Relaxed structures: amorphous As35Ge9Se56

A learned potential made each cell by melting and quenching, and DFT then relaxed it at 0 K.

A cell of the glass, with its volume free (As34Ge9Se55), relaxed in r2SCAN+rVV10:
98
Lattice="14.2997 0 0 0 14.2997 0 0 0 14.2997" pbc="T T T"
Se 13.026 11.292 0.119
Se 5.515 3.38 0.24
Se 2.078 4.994 0.208
As 0.41 12.98 0.572
As 6.324 10.072 0.667
Se 2.589 1.169 0.967
Se 10.449 9.266 0.969
Se 9.825 14.051 1.029
As 5.041 1.178 1.151
Ge 11.933 0.854 1.331
Se 8.586 6.187 1.475
As 6.566 12.404 1.592
As 3.858 4.343 1.725
As 11.796 3.303 1.788
Se 13.573 7.504 1.775
Ge 12.614 9.686 1.846
Se 4.736 6.568 1.941
As 8.316 2.717 2.595
Se 13.99 3.329 2.733
As 9.781 7.858 2.755
As 10.161 12.481 2.876
Se 4.628 12.856 2.976
Ge 6.796 6.038 3.051
Se 8.076 11.23 3.058
Se 12.915 13.989 3.199
As 11.942 6.621 3.259
Se 7.574 0.708 3.728
Se 10.425 3.192 3.78
Se 4.53 9.397 3.796
Se 6.779 3.898 4.049
Se 1.653 0.648 4.137
Se 12.684 10.291 4.172
As 2.295 10.293 4.266
As 13.763 1.612 4.424
As 9.717 0.002 4.529
Se 1.039 6.934 4.748
As 5.346 11.469 4.788
Se 6.979 7.509 4.919
As 12.365 8.09 5.293
Se 3.217 4.123 5.549
As 9.056 6.46 5.658
Ge 2.754 1.77 5.853
Se 3.213 11.805 5.932
Se 4.968 0.929 6.031
As 2.016 8.712 6.13
Se 10.149 8.523 6.243
Se 11.948 4.983 6.312
As 1.291 5.234 6.41
Se 8.847 13.044 6.389
Se 8.777 2.352 6.788
As 0.324 12.231 6.83
Se 12.009 0.569 7.124
As 13.621 3.748 7.242
As 0.082 9.76 7.346
Se 8.063 5.734 7.736
As 9.689 0.431 7.905
Se 1.907 1.298 8.013
As 12.443 12.654 7.988
Ge 4.335 1.362 8.265
As 9.586 3.981 8.42
Se 1.617 6.47 8.463
Se 4.745 3.514 9.095
As 1.457 12.452 9.068
Ge 13.929 5.251 9.26
Se 1.517 10.023 9.277
As 11.88 6.645 9.619
Se 8.06 10.845 9.576
Se 5.428 0.056 9.865
Se 4.314 8.579 10.135
As 10.393 11.095 10.114
Se 13.626 13.042 10.066
Se 8.115 3.376 10.283
As 12.91 8.769 10.532
Se 11.977 2.273 10.614
As 5.885 6.782 10.573
As 5.087 2.158 11.118
Ge 9.735 2.049 11.39
Se 0.518 4.568 11.37
As 4.71 10.564 11.429
Se 8.7 14.199 11.447
Se 2.7 1.91 11.482
As 1.364 6.87 11.479
Se 10.948 5.757 11.646
Ge 7.099 10.043 11.591
Se 10.866 9.343 11.689
Se 4.578 5.365 12.013
Se 10.416 12.7 11.974
Se 7.425 7.758 12.103
As 12.131 3.846 12.525
Se 13.974 8.11 12.595
Se 1.618 12.652 12.751
Ge 2.991 0.256 13.118
As 3.112 6.786 13.301
Se 5.33 14.131 13.42
Se 7.991 11.092 13.488
Se 9.996 2.967 13.555
Se 4.215 10.254 13.746
Se 13.443 0.446 13.815

A cell of the glass, with its volume free (As36Ge9Se57), relaxed in r2SCAN+rVV10:
102
Lattice="14.4256 0 0 0 14.4256 0 0 0 14.4256" pbc="T T T"
Se 3.245 5.137 0.153
Se 1.908 10.757 0.194
As 11.641 7.55 0.424
As 0.858 5.133 0.524
As 8.048 10.534 0.624
As 14.016 1.613 0.716
As 7.104 4.224 0.949
As 5.618 9.852 0.858
Se 12.247 12.009 0.907
Se 5.773 2.217 1.228
As 0.442 8.264 1.609
Se 5.04 12.099 1.552
Ge 11.307 14.064 1.619
Se 9.676 7.805 1.847
Ge 4.023 3.689 1.858
Se 8.979 13.853 2.105
As 1.152 11.851 2.161
Se 9.096 3.784 2.284
Se 13.008 6.869 2.27
Se 2.273 2.386 2.743
As 0.506 4.002 2.762
Se 6.166 8.711 2.938
Se 10.493 9.769 2.882
As 4.179 7.29 3.094
As 3.453 11.481 3.235
Se 5.156 5.056 3.455
Se 0.247 9.794 3.467
Se 12.44 0.385 3.592
Se 1.393 6.027 3.77
Se 3.557 13.657 4.21
As 12.205 9.043 4.446
As 9.525 13.343 4.405
As 10.353 1.216 4.55
Ge 8.692 4.412 4.552
Se 7.616 6.464 5.052
Se 10.953 4.59 5.309
Se 7.234 2.722 5.447
Se 3.963 7.567 5.52
Se 0.065 13.09 5.546
As 7.421 13.966 5.471
As 9.7 7.522 5.66
Ge 2.61 5.615 5.797
Se 6.466 11.774 5.793
Se 11.472 10.88 5.854
Se 3.455 3.39 6.29
As 4.452 12.977 6.358
As 1.24 0.349 6.857
Se 10.886 1.089 6.88
Se 14.163 2.254 6.892
Se 8.721 9.297 6.916
Se 3.302 10.928 6.857
Ge 1.093 11.75 7.228
As 10.236 5.792 7.329
Se 0.065 9.637 7.449
As 8.756 0.172 7.578
Ge 1.591 3.489 7.79
Se 1.278 5.841 7.784
Se 12.325 6.919 7.83
As 6.672 8.295 7.776
As 7.155 2.928 7.91
As 5.177 1.336 8.011
As 12.423 10.693 8.079
As 5.739 4.98 8.417
Se 9.535 12.492 8.421
Se 0.809 13.443 8.887
As 11.256 8.686 9.11
Se 7.497 6.478 9.152
Se 6.212 13.869 9.166
Se 3.325 8.424 9.355
Se 6.805 10.071 9.394
Se 1.881 2.58 9.946
Se 9.686 3.717 9.973
Ge 4.243 2.253 10.121
Se 12.125 0.749 10.199
As 4.117 13.277 10.3
Ge 10.404 13.567 10.366
As 0.352 8.542 10.469
Se 5.564 4.136 10.69
Ge 4.93 9.553 10.722
As 10.32 5.76 11.023
As 3.26 6.736 11.129
Se 0.919 10.845 11.105
Se 12.475 8.523 11.193
Se 8.76 0.554 11.321
As 10.612 2.137 11.585
Se 10.837 11.63 11.636
As 8.381 11.43 11.816
Se 4.248 0.681 11.907
Se 4.751 11.61 11.944
Se 12.306 4.897 12.11
Se 5.078 7.824 12.335
Se 1.243 7.382 12.386
Se 8.397 9.31 12.968
As 9.036 5.744 13.217
Se 8.123 3.518 13.302
As 14.317 10.615 13.258
As 13.343 12.939 13.374
Se 0.234 3.252 13.519
Se 7.892 12.629 13.837
Se 0.821 14.154 14.225
As 11.207 5.141 14.265
Se 11.717 1.284 14.378

A cell of the glass, with its volume free (As34Ge9Se55), relaxed in r2SCAN+rVV10:
98
Lattice="14.2823 0 0 0 14.2823 0 0 0 14.2823" pbc="T T T"
As 3.296 4.77 0.459
As 11.771 2.891 0.626
Se 2.163 6.909 0.749
Se 11.82 5.32 0.875
Ge 7.38 9.254 1.13
Se 7.478 11.63 1.259
Se 3.953 13.203 1.269
As 1.366 3.416 1.424
Se 7.578 5.419 1.65
Se 9.464 8.272 1.826
As 9.778 2.245 1.937
Se 10.241 14.171 1.891
As 12.765 8.922 1.951
Se 0.739 9.882 2.032
Se 0.212 13.876 2.512
Se 5.642 8.513 2.556
As 6.276 3.764 2.798
Se 11.762 10.995 2.754
As 5.672 12.277 2.819
Se 2.923 2.251 2.872
Ge 2.551 14.166 2.904
Ge 12.775 5.422 3.035
Se 0.843 5.057 3.12
Se 6.731 0.134 3.181
Ge 13.997 11.652 3.208
As 8.725 6.618 3.404
Se 4.554 5.241 3.709
As 8.849 13.384 3.702
Se 12.53 7.606 3.974
As 6.903 7.972 4.523
Se 11.582 4.041 4.585
As 2.062 8.066 4.557
Se 3.465 10.072 4.604
Se 7.679 3.485 4.829
As 8.408 10.011 4.8
Se 3.519 13.595 4.999
Se 9.568 0.597 5.429
Se 13.48 3.108 5.629
As 4.227 3.729 5.576
Se 14.186 11.529 5.579
As 13.086 0.747 5.789
Ge 2.267 11.701 5.795
Se 6.886 11.529 5.867
As 6.337 4.767 6.349
As 3.275 7.248 6.577
Se 1.103 8.195 6.718
As 10.516 13.087 6.71
Se 0.994 0.91 6.775
Se 2.585 4.929 6.809
Se 9.378 9.314 6.926
Se 11.815 0.463 7.875
As 7.789 10.783 8.096
Se 2.665 11.968 8.118
As 8.495 2.1 8.156
Se 7.237 0.073 8.348
Se 9.285 5.683 8.295
Se 6.336 3.38 8.409
As 0.723 13.429 8.427
Se 6.123 7.038 8.534
Se 12.59 3.941 8.701
As 9.081 12.842 8.791
Se 12.6 7.735 9.471
As 7.371 5.357 9.689
Se 12.185 11.528 9.802
Ge 10.559 4.354 9.851
Se 2.186 7.454 9.941
Se 1.867 0.369 10.176
As 14.25 4.722 10.203
Ge 4.546 7.453 10.307
Se 9.269 2.431 10.444
Se 9.044 9.145 10.359
Se 5.071 9.758 10.475
Ge 11.389 9.431 10.595
As 13.971 1.099 10.952
As 6.971 12.108 11.115
Se 3.566 2.775 11.323
As 13.015 6.496 11.492
As 3.205 10.815 11.587
Se 10.906 5.473 11.915
Se 5.093 5.786 11.922
As 1.727 8.807 11.855
Se 8.399 13.848 11.96
Se 14.154 3.199 12.094
As 2.841 4.85 12.228
Ge 12.572 11.828 12.151
As 8.4 10.542 12.316
Se 4.799 13.878 12.254
Se 11.929 9.666 12.908
Se 0.483 12.251 12.888
Se 11.62 13.815 13.034
Se 7.025 8.691 13.153
As 13.951 0.201 13.286
As 3.986 1.662 13.386
As 3.525 8.128 13.428
As 6.733 14.207 13.67
Se 6.238 2.353 13.863
Se 9.648 2.643 13.851
Se 3.459 10.484 13.973

A cell of the glass, with its volume free (As36Ge9Se57), relaxed in r2SCAN+rVV10:
102
Lattice="14.4133 0 0 0 14.4133 0 0 0 14.4133" pbc="T T T"
Se 11.134 4.249 0.008
Se 13.324 11.678 0.547
Se 5.6 0.25 0.557
Se 6.882 3.501 0.705
Ge 0.281 13.616 0.689
As 9.819 7.743 0.766
As 7.628 13.448 0.877
Se 12.485 7.75 1.032
Se 12.968 0.741 1.22
As 12.991 5.299 1.161
Se 6.997 7.943 1.212
As 11.51 13.174 1.164
Ge 7.638 10.183 1.738
As 10.092 3.028 1.87
Ge 3.339 3.836 1.985
Se 9.972 9.795 2.088
As 8.361 4.792 2.16
Se 2.119 13.757 2.176
As 6.48 1.718 2.261
Se 1.018 3.359 2.335
Se 4.224 6.014 2.263
Se 1.057 7.17 2.741
Se 4.416 2.257 3.385
Ge 13.295 7.896 3.361
Se 6.452 11.218 3.514
Se 11.582 3.501 3.719
Se 13.147 10.208 3.816
As 1.829 12.218 4.044
Se 10.273 12.084 4.101
Se 7.561 4.175 4.316
As 5.36 5.565 4.396
Se 6.294 7.744 4.692
As 10.015 0.062 4.859
Ge 1.748 6.966 5.005
Ge 8.166 11.786 5.082
As 12.405 6.419 5.151
Se 14.243 12.955 5.229
As 9.848 2.946 5.313
Se 2.891 9.001 5.436
Se 1.547 1.708 5.487
Se 2.619 4.83 5.541
Se 3.486 13.222 5.523
Se 10.746 8.038 5.738
Se 7.812 14.016 5.821
As 14.182 10.588 5.965
As 8.949 6.472 6.367
Se 14.277 7.362 6.436
As 0.597 3.688 6.491
As 5.018 8.743 6.482
Se 11.497 14.045 6.698
Se 8.152 10.213 6.855
Se 10.155 4.544 7.109
As 1.979 14.362 7.079
Se 12.443 10.909 7.645
As 4.334 6.775 7.886
As 12.519 2.737 7.952
Se 6.388 5.558 8.089
Se 7.214 1.909 8.24
As 10.634 1.165 8.329
Se 5.943 12.956 8.424
As 12.432 8.66 8.538
As 7.996 7.332 8.57
As 8.072 11.832 8.721
As 4.961 2.626 8.768
As 1.392 3.477 8.849
Se 3.508 0.616 8.878
Se 3.37 9.919 9.346
As 14.23 1.594 9.35
Se 0.038 5.364 9.534
As 12.283 4.381 9.811
Se 10.472 9.291 9.842
Se 0.835 12.322 9.85
As 4.625 7.968 10.037
Ge 5.047 11.452 10.045
Se 11.379 14.089 10.074
Se 14.187 8.669 10.213
Se 7.143 10.378 10.445
Ge 7.601 1.716 10.579
Se 8.712 6.183 10.577
Se 9.614 2.939 11.037
Se 2.837 6.65 10.981
Se 5.474 2.682 11.128
As 13.813 10.823 11.166
As 10.654 7.418 11.341
As 13.321 2.734 11.352
Se 7.716 13.927 11.517
As 11.306 1.307 11.835
Ge 1.999 12.451 11.908
Se 4.337 12.757 11.925
Se 5.904 6.062 12.783
Se 1.138 10.44 12.847
Se 1.142 14.396 13.013
Se 9.975 8.97 13.109
As 6.529 8.336 13.208
As 3.6 6.721 13.273
Se 4.26 9.075 13.336
Se 10.619 12.84 13.367
As 8.922 0.149 13.49
Se 0.069 5.397 13.721
Se 3.319 3.363 14.055
Se 7.074 11.404 14.202
As 0.911 3.137 14.334

A cell of the glass, with its volume free (As34Ge9Se55), relaxed in r2SCAN+rVV10:
98
Lattice="14.1393 0 0 0 14.1393 0 0 0 14.1393" pbc="T T T"
Se 12.603 5.707 0.001
Se 8.957 7.413 0.063
As 4.273 13.37 0.096
Se 7.141 4.11 0.252
Se 12.042 9.57 0.276
As 5.051 1.536 0.415
Se 1.66 10.05 0.647
As 8.856 9.617 1.135
As 13.539 13.179 1.248
Se 11.894 0.798 1.348
As 8.221 2.242 1.322
Se 5.138 6.641 1.298
As 3.583 3.152 1.665
As 5.711 4.482 2.163
Se 1.594 6.623 2.337
As 0.53 8.764 2.365
Se 10.055 3.385 2.528
As 6.776 12.838 2.454
Se 4.34 12.902 2.502
Se 0.916 0.054 2.831
As 9.05 5.539 2.895
Se 7.454 8.989 2.996
Se 12.808 11.605 2.978
Se 11.277 6.485 3.103
As 3.877 6.949 3.308
Se 4.008 9.353 3.333
As 10.726 8.738 3.828
Se 3.735 2.334 3.923
Se 9.591 11.845 3.877
Se 13.756 3.406 4.037
As 7.285 11.11 4.172
Se 7.039 0.319 4.291
As 1.889 9.198 4.433
As 13.986 12.925 4.6
Se 12.854 9.173 4.919
As 13.938 5.677 4.963
Ge 1.73 2.962 5.059
Se 11.001 1.119 5.21
Se 6.495 6.647 5.32
Ge 9.148 13.751 5.274
As 8.73 5.569 5.387
Se 1.65 11.416 5.372
Se 7.639 3.387 5.544
Se 9.616 8.514 5.986
Se 1.831 5.069 6.145
As 3.769 14.1 6.349
Se 1.656 1.126 6.627
Ge 11.852 8.11 6.782
Ge 6.263 4.826 6.86
Se 12.456 5.846 7.024
As 5.604 1.51 7.169
As 12.066 0.426 7.274
Se 8.717 13.131 7.495
Se 4.159 9.492 7.625
Se 12.938 2.672 7.653
Se 4.402 3.557 7.652
As 0.607 9.726 7.934
As 5.353 11.54 8.311
Se 12.424 9.689 8.498
Se 0.886 12.01 8.624
Se 8.833 2.53 8.718
Se 7.209 6.079 8.656
As 3.696 13.328 8.756
Ge 10.148 0.464 8.889
Se 3.119 6.417 8.92
Se 8.798 9.84 9.075
Se 5.642 0.524 9.356
As 10.156 4.131 9.742
As 3.926 8.488 9.754
Ge 13.436 2.671 9.985
Se 1.257 1.307 10.266
Se 13.975 4.983 10.255
Se 1.521 8.985 10.261
As 8.015 11.737 10.34
As 6.72 4.548 10.442
Se 11.07 12.786 10.395
Se 5.624 11.167 10.662
As 1.614 11.374 10.867
As 3.372 5.177 11.042
Se 11.093 7.756 11.084
As 8.751 8.492 11.134
Se 11.464 2.239 11.229
Se 8.769 4.764 11.664
Se 5.442 6.076 11.864
Se 13.638 11.156 11.978
As 12.131 14.011 12.086
As 9.057 10.677 12.317
Ge 1.986 1.667 12.516
Se 4.27 2.392 12.472
Ge 0.181 5.033 12.595
Se 2.173 6.353 12.787
As 0.02 9.176 13.247
Se 9.088 1.564 13.311
Ge 11.221 7.547 13.428
Se 1.959 13.655 13.588
Se 0.372 2.922 13.714
Se 7.172 10.53 13.828
As 10.441 13.795 13.928

A cell of the glass, with its volume free (As36Ge9Se57), relaxed in r2SCAN+rVV10:
102
Lattice="14.3756 0 0 0 14.3756 0 0 0 14.3756" pbc="T T T"
As 4.202 10.467 0.046
As 1.817 13.137 0.259
As 11.742 3.935 0.912
Se 6.404 6.008 0.941
As 11.237 12.923 0.933
Se 4.077 12.706 1.03
As 2.456 7.359 1.237
Se 6.208 9.91 1.239
As 10.256 1.975 1.378
Ge 8.714 5.855 1.496
Se 0.034 7.131 1.633
Se 9.406 8.143 1.627
Se 2.453 9.738 1.554
Se 9.014 12.845 1.919
Se 0.459 13.151 2.31
Se 0.398 2.733 2.569
Se 12.034 10.05 2.734
Se 11.635 5.079 3.02
Se 3.678 0.931 3.136
Ge 1.319 0.678 3.365
Se 11.278 1.112 3.397
Se 7.271 1.34 3.422
As 3.304 4.65 3.351
As 9.315 4.482 3.47
Se 3.222 7.055 3.505
As 10.582 8.312 3.735
Ge 9.22 14.356 3.748
Se 5.701 4.341 3.892
Se 6.091 12.316 3.957
As 9.024 10.199 4.256
As 12.378 11.519 4.601
As 6.557 6.862 4.651
As 5.189 10.232 4.745
Ge 4.342 13.718 4.777
As 0.189 3.217 4.938
As 1.262 9.319 4.965
Se 8.85 6.192 5.114
Se 0.278 7.159 5.384
Se 2.391 4.198 5.504
Se 2.571 12.368 5.546
Se 0.665 0.918 5.641
Ge 7.207 1.17 5.81
Se 7.256 9.294 5.801
Se 10.454 11.06 6.014
Se 8.854 13.864 6.082
As 5.376 4.022 6.347
As 13.814 10.415 6.3
Se 11.667 1.884 6.635
As 12.806 8.16 6.569
Se 5.067 0.571 6.671
Se 7.641 3.271 6.827
Se 5.671 6.366 6.846
As 4.103 10.993 6.892
Se 2.634 9.106 6.974
Se 13.357 4.709 7.732
As 10.961 5.006 8.13
Se 9.519 8.243 8.133
As 13.393 1.336 8.296
Se 13.048 13.292 8.434
As 10.326 2.604 8.502
Se 13.729 8.258 8.819
Se 2.105 5.921 8.97
Se 4.122 2.928 9.089
Se 5.795 8.937 9.138
As 7.099 0.557 9.419
Se 8.52 11.811 9.541
As 14.118 6 9.63
Ge 8.054 9.452 9.56
Se 2.719 13.158 9.669
As 6.269 12.645 9.765
Se 11.998 2.014 10.151
As 10.804 7.951 10.215
Se 10.88 5.512 10.445
Se 12.262 10.761 10.384
As 1.084 0.348 10.54
Ge 2.691 4.202 10.47
Se 2.639 9.673 10.644
As 12.037 13.189 10.612
As 5.597 1.96 10.804
Se 7.613 3.317 11.058
As 4.803 9.778 11.25
As 8.495 1.077 11.425
Se 0.589 3.484 11.433
Se 8.845 8.541 11.611
As 3.425 12.822 11.975
As 2.946 0.882 12.093
Se 13.967 13.626 12.07
As 5.984 12.586 12.234
Se 1.284 7.172 12.377
Se 3.663 4.536 12.627
Ge 12.107 10.315 12.718
Se 4.899 7.797 12.785
Se 6.993 0.222 13.15
Se 11.753 7.976 13.174
As 1.361 4.873 13.293
Se 10.319 11.71 13.429
Se 14.219 10.476 13.797
Ge 14.033 8.094 13.868
Se 9.886 4.871 14.029
Se 11.315 0.663 14.059
As 6.85 8.1 14.106
Se 2.085 1.13 14.315
